Relaxed crystal structures

Pb4SnTeS4 (R3m), relaxed in r2SCAN+rVV10:
{"group": "R3m", "cell": {"a": 4.259, "c": 52.004}, "sites": [["Pb", "3a", 0, 0, 0], ["Pb", "3a", 0, 0, 0.1942], ["Pb", "3a", 0, 0, 0.398], ["Pb", "3a", 0, 0, 0.7962], ["Sn", "3a", 0, 0, 0.5901], ["Te", "3a", 0, 0, 0.2938], ["S", "3a", 0, 0, 0.097], ["S", "3a", 0, 0, 0.4953], ["S", "3a", 0, 0, 0.6988], ["S", "3a", 0, 0, 0.8936]]}

Pb4SnTe5 (R-3m), relaxed in r2SCAN+rVV10:
{"group": "R-3m", "cell": {"a": 4.564, "c": 56.037}, "sites": [["Pb", "6c", 0, 0, 0.2003], ["Pb", "6c", 0, 0, 0.3989], ["Sn", "3a", 0, 0, 0], ["Te", "3b", 0, 0, 0.5], ["Te", "6c", 0, 0, 0.0992], ["Te", "6c", 0, 0, 0.3016]]}
